Relaxed surfaces of Fe2AlB2 (Pbam)

Miller indices refer to the conventional cell with roughly a = 5.6 Å, b = 11.1 Å, c = 2.9 Å. A slab's termination, or an adsorbate's site, needn't be the most stable one. Unless it was free, the lattice is the bulk crystal's, which may come from another functional.

A (201) slab (24 Al, 48 B and 48 Fe atoms, net moment 71 μB), relaxed in r2SCAN:
120
Lattice="8.0219 0 0 0 11.0617 0 0 0 25.5807" pbc="T T F"
B 2.163 2.147 7.172
B 6.174 3.384 7.172
B 3.099 0.779 7.343
B 7.11 4.752 7.343
Al 6.653 1.285 7.439
Fe 4.373 2.403 7.375
Fe 0.362 3.128 7.375
Al 2.642 4.246 7.439
B 6.705 6.347 7.618
B 2.694 10.246 7.618
Fe 0.75 5.907 7.701
Fe 4.761 10.686 7.701
Fe 1.085 0.522 7.918
Fe 5.096 5.009 7.918
Al 3.131 6.843 7.935
Al 7.142 9.749 7.935
B 7.637 7.591 8.297
B 3.626 9.002 8.297
Fe 5.473 7.855 8.353
Fe 1.462 8.737 8.353
B 0.142 2.051 9.09
B 4.153 3.48 9.09
Fe 2.323 2.398 9.316
Fe 6.334 3.133 9.316
Al 4.596 1.291 9.581
Al 0.585 4.24 9.581
B 4.666 6.363 9.554
B 0.655 10.23 9.554
Fe 6.742 5.997 9.711
Fe 2.731 10.595 9.711
Fe 6.996 0.452 9.917
Fe 2.985 5.078 9.917
B 1.071 0.832 9.977
B 5.082 4.699 9.977
Al 1.091 6.847 9.978
Al 5.102 9.746 9.978
Fe 3.408 7.896 10.332
Fe 7.419 8.696 10.332
B 5.568 7.578 10.493
B 1.557 9.015 10.493
B 6.132 2.05 11.095
B 2.121 3.481 11.095
Fe 0.276 2.368 11.265
Fe 4.287 3.163 11.265
Al 2.587 1.3 11.562
Al 6.598 4.231 11.562
B 2.63 6.37 11.574
B 6.641 10.222 11.574
Fe 4.712 5.982 11.669
Fe 0.701 10.611 11.669
Fe 4.946 0.443 11.921
Fe 0.936 5.088 11.921
B 7.026 0.829 11.987
B 3.015 4.702 11.987
Al 7.076 6.837 12.028
Al 3.065 9.756 12.028
Fe 1.36 7.902 12.328
Fe 5.371 8.691 12.328
B 3.521 7.587 12.479
B 7.532 9.005 12.479
B 4.102 2.057 13.102
B 0.092 3.474 13.102
Fe 6.264 2.371 13.253
Fe 2.253 3.16 13.253
Al 0.547 1.306 13.552
Al 4.558 4.225 13.552
B 0.597 6.36 13.594
B 4.608 10.233 13.594
Fe 2.677 5.974 13.66
Fe 6.688 10.619 13.66
Fe 2.911 0.451 13.912
Fe 6.922 5.08 13.912
B 4.994 0.839 14.007
B 0.983 4.692 14.007
Al 5.036 6.831 14.019
Al 1.025 9.762 14.019
Fe 7.347 7.899 14.315
Fe 3.336 8.694 14.315
B 1.491 7.581 14.486
B 5.502 9.012 14.486
B 2.055 2.047 15.087
B 6.066 3.484 15.087
Fe 4.216 2.365 15.249
Fe 0.205 3.166 15.249
Al 6.532 1.316 15.603
Al 2.521 4.215 15.603
B 6.552 6.363 15.604
B 2.541 10.23 15.604
Fe 0.627 5.983 15.663
Fe 4.638 10.609 15.663
Fe 0.881 0.466 15.87
Fe 4.892 5.064 15.87
B 2.958 0.832 16.027
B 6.969 4.699 16.027
Al 3.027 6.821 15.999
Al 7.038 9.771 15.999
Fe 5.3 7.928 16.264
Fe 1.289 8.664 16.264
B 7.481 7.581 16.491
B 3.47 9.011 16.491
Fe 2.151 2.324 17.228
Fe 6.162 3.206 17.228
B 8.008 2.06 17.283
B 3.997 3.471 17.283
Al 4.492 1.313 17.646
Al 0.481 4.218 17.646
Fe 6.538 6.053 17.663
Fe 2.527 10.54 17.663
Fe 6.873 0.376 17.88
Fe 2.862 5.155 17.88
B 0.919 0.816 17.963
B 4.93 4.715 17.963
Al 0.971 6.816 18.142
Al 4.982 9.776 18.142
B 4.524 6.309 18.238
Fe 3.251 7.934 18.205
Fe 7.262 8.659 18.205
B 0.513 10.283 18.238
B 5.46 7.678 18.409
B 1.449 8.915 18.409

A (041) slab (24 Al, 48 B and 48 Fe atoms, net moment 67.2 μB), relaxed in r2SCAN:
120
Lattice="5.6157 0 0 0 15.9255 0 0 0 25.0522" pbc="T T F"
B 2.48 1.275 7.226
B 1.038 5.21 7.188
B 0.328 9.238 7.226
B 1.77 13.173 7.188
Al 0.314 1.636 7.403
Fe 2.086 3.409 7.412
Fe 1.253 7.407 7.364
Al 2.494 9.599 7.403
Fe 0.722 11.372 7.412
Fe 1.555 15.37 7.364
Al 3.154 5.711 7.499
Al 5.269 13.674 7.499
B 3.779 2.219 7.805
B 5.334 6.111 7.773
B 4.645 10.181 7.805
B 3.089 14.074 7.773
Fe 4.015 0.077 7.908
Fe 5.05 4.009 7.852
Fe 4.408 8.04 7.908
Fe 3.374 11.971 7.852
B 0.967 3.145 9.056
B 0.256 7.215 9.139
B 1.841 11.108 9.056
B 2.552 15.178 9.139
Fe 2.177 1.36 9.332
Fe 1.226 5.319 9.295
Fe 0.63 9.323 9.332
Fe 1.582 13.282 9.295
Al 2.481 7.549 9.466
Al 0.327 15.512 9.466
Al 3.16 3.682 9.56
Al 5.263 11.645 9.56
Fe 4.975 1.909 9.834
Fe 3.449 9.872 9.834
Fe 4.385 5.928 9.875
Fe 4.039 13.891 9.875
B 3.798 0.115 10.034
B 5.331 4.004 9.954
B 4.625 8.078 10.034
B 3.093 11.966 9.954
B 0.98 1.096 11.04
B 1.828 9.059 11.04
Fe 1.236 3.248 11.229
B 0.271 5.164 11.155
Fe 1.572 11.211 11.229
B 2.537 13.127 11.155
Fe 0.628 7.266 11.264
Fe 2.179 15.229 11.264
Al 2.472 5.492 11.473
Al 0.335 13.455 11.473
Al 3.146 1.623 11.594
Al 5.277 9.586 11.594
Fe 3.436 7.814 11.812
Fe 4.987 15.777 11.812
B 5.338 1.951 11.923
Fe 4.377 3.869 11.859
B 3.086 9.914 11.923
Fe 4.047 11.832 11.859
B 4.619 6.02 12.013
B 3.804 13.982 12.013
B 1.811 7.007 13.039
B 0.997 14.97 13.039
B 0.278 3.113 13.13
B 2.53 11.075 13.13
Fe 1.239 1.195 13.193
Fe 0.629 5.212 13.24
Fe 1.569 9.158 13.193
Fe 2.179 13.175 13.24
Al 2.469 3.44 13.458
Al 0.338 11.403 13.458
Al 5.28 7.535 13.58
Al 3.143 15.497 13.58
Fe 4.379 1.816 13.823
Fe 3.436 5.76 13.789
Fe 4.044 9.778 13.823
Fe 4.987 13.723 13.789
B 3.079 7.862 13.897
B 5.345 15.825 13.897
B 4.636 3.968 14.012
B 3.788 11.931 14.012
B 1.817 4.948 15.018
B 0.99 12.911 15.018
B 0.285 1.06 15.098
B 2.523 9.023 15.098
Fe 0.641 3.155 15.218
Fe 1.577 7.098 15.178
Fe 2.167 11.118 15.218
Fe 1.231 15.061 15.178
Al 2.455 1.382 15.492
Al 0.353 9.345 15.492
Al 5.289 5.477 15.586
Al 3.135 13.44 15.586
Fe 3.438 3.704 15.721
Fe 4.985 11.666 15.721
Fe 4.034 7.708 15.757
Fe 4.389 15.67 15.757
B 3.064 5.812 15.913
B 5.36 13.775 15.913
B 4.649 1.918 15.996
B 3.775 9.881 15.996
Fe 1.601 4.987 17.144
Fe 1.207 12.95 17.144
Fe 0.566 1.055 17.201
B 1.837 2.845 17.247
Fe 2.242 9.018 17.201
B 0.971 10.808 17.247
B 2.527 6.916 17.279
B 0.281 14.879 17.279
Fe 3.53 1.654 17.64
Al 5.302 3.427 17.649
Al 0.347 7.315 17.553
Fe 4.893 9.617 17.64
Al 3.122 11.39 17.649
Al 2.461 15.278 17.553
Fe 4.061 5.62 17.689
Fe 4.363 13.582 17.689
B 3.136 3.789 17.827
B 5.288 11.751 17.827
B 3.846 7.817 17.865
B 4.578 15.78 17.865

A (110) slab (12 Al, 24 B and 24 Fe atoms, net moment 35.6 μB), relaxed in r2SCAN:
60
Lattice="2.8642 0 0 0 12.4055 0 0 0 28.5865" pbc="T T F"
Al 1.432 12.348 7.075
Al 1.432 6.514 7.548
B 1.432 10.151 7.566
Fe 0 4.446 7.833
Fe 0 8.63 7.993
Fe 0 1.574 8.379
B 1.432 3.154 8.55
Fe 0 11.142 8.811
B 1.432 4.839 9.212
B 1.432 9.598 9.201
B 1.432 0.277 9.341
B 1.432 7.863 9.406
Fe 0 6.363 9.815
B 1.432 1.936 9.874
Fe 0 3.481 10.18
Fe 0 8.909 10.625
Fe 0 0.711 10.938
Al 1.432 11.032 10.921
B 1.432 7.352 11.097
Al 1.432 5.121 11.49
Al 1.432 2.501 12.057
B 1.432 0.274 12.481
Fe 0 6.909 12.658
Al 1.432 8.999 12.69
Fe 0 11.122 12.992
Fe 0 4.125 13.385
B 1.432 5.7 13.67
Fe 0 1.291 13.782
B 1.432 12.157 14.159
B 1.432 2.81 14.335
B 1.432 7.358 14.251
B 1.432 10.417 14.428
Fe 0 8.877 14.805
B 1.432 4.468 14.916
Fe 0 6.043 15.201
Fe 0 11.452 15.594
Al 1.432 1.17 15.896
Fe 0 3.259 15.928
B 1.432 9.895 16.105
Al 1.432 7.668 16.529
Al 1.432 5.048 17.096
B 1.432 2.816 17.489
Fe 0 9.458 17.649
Al 1.432 11.542 17.666
Fe 0 1.26 17.962
Fe 0 6.688 18.407
B 1.432 8.233 18.712
Fe 0 3.805 18.771
B 1.432 2.305 19.181
B 1.432 9.892 19.245
B 1.432 0.571 19.385
B 1.432 5.33 19.375
Fe 0 11.432 19.775
B 1.432 7.014 20.036
Fe 0 8.594 20.207
Fe 0 1.539 20.594
Fe 0 5.723 20.754
B 1.432 0.017 21.021
Al 1.432 3.654 21.039
Al 1.432 10.226 21.512

A (121) slab (20 Al, 40 B and 40 Fe atoms, net moment 57.7 μB), relaxed in r2SCAN with the first 39 atoms held:
100
Lattice="6.304 0 0 2.6028 12.182 0 0 0 26.2845" pbc="T T F"
Fe 4.81 7.265 10.971
Al 1.446 0.161 11.116
Fe 3.792 1.113 11.103
Al 6.55 9.157 11.051
Fe 8.069 11.185 11.069
B 2.808 6.668 11.341
B 3.933 5.319 11.351
Fe 1.834 4.801 11.704
B 5.97 11.253 11.692
B 6.435 3.492 11.913
Fe 4.267 9.944 11.902
B 3.293 8.077 12.264
B 2.168 9.425 12.254
Fe 6.01 1.449 12.503
Al 2.052 2.402 12.49
Fe 4.336 3.56 12.536
Al 5.855 5.588 12.555
Fe 7.595 7.479 12.634
B 7.096 12.121 12.724
B 4.008 1.555 13.198
Fe 3.508 6.196 13.288
Fe 2.491 0.045 13.419
Al 5.249 8.088 13.368
Fe 6.768 10.116 13.386
Al 2.748 11.274 13.432
B 2.632 4.25 13.668
B 1.507 5.599 13.658
Fe 6.837 3.732 14.021
B 4.669 10.184 14.009
B 5.133 2.423 14.23
Fe 2.965 8.875 14.218
B 1.992 7.008 14.581
B 7.17 8.357 14.571
Fe 4.708 0.38 14.82
Al 0.751 1.333 14.807
Fe 3.034 2.491 14.853
Al 4.553 4.519 14.871
Fe 6.294 6.411 14.951
B 5.794 11.052 15.041
Fe 4.42 6.891 7.185
B 2.715 5.578 7.385
Al 4.614 4.46 7.759
Al 2.096 7.734 7.801
Fe 6.928 5.654 7.909
Fe 2.269 3.643 8.011
Fe 3.916 9.668 8.014
B 0.802 2.018 8.139
B 6.58 3.631 8.383
Al 2.736 1.153 8.637
Al 7.733 10.234 8.634
Fe 6.038 8.268 8.655
Fe 0.423 0.075 8.794
Fe 5.122 2.195 8.796
B 5.232 6.357 9.018
B 4.057 7.723 9.031
B 4.639 0.138 9.277
Fe 3.151 5.868 9.454
B 1.386 4.554 9.564
Fe 5.535 11.01 9.598
B 4.619 9.143 9.945
B 3.458 10.504 9.884
Fe 0.985 2.531 10.216
Al 3.351 3.438 10.175
Fe 5.643 4.612 10.215
Al 7.151 6.669 10.242
Fe 2.615 8.555 10.334
B 5.766 0.995 10.377
B 5.305 2.618 10.888
B 2.702 0.481 15.506
Fe 2.227 5.122 15.593
Al 3.95 7.024 15.673
Fe 5.457 9.06 15.702
Fe 3.798 11.141 15.696
Al 7.745 10.228 15.757
B 1.339 3.182 16.04
B 6.524 4.539 15.955
B 3.407 9.132 16.334
Fe 5.479 2.677 16.384
Fe 1.681 7.832 16.471
B 3.786 1.322 16.623
B 7.054 5.978 16.859
B 5.879 7.335 16.864
Fe 1.717 1.376 17.134
Fe 5.938 11.489 17.113
Fe 5.021 5.329 17.199
Al 5.727 0.268 17.298
Al 3.287 3.404 17.337
B 4.512 10.016 17.541
B 3.984 11.619 17.789
Fe 0.998 4.199 17.859
Fe 2.538 10.032 17.869
Fe 4.176 7.996 18.033
B 6.576 2.288 18.09
Al 6.498 9.223 18.148
Al 2.727 6.011 18.173
B 5.507 3.508 18.433
B 2.068 8.166 18.535
Fe 6.705 6.751 18.676
B 5.652 4.98 19.141
B 4.813 6.399 19.066
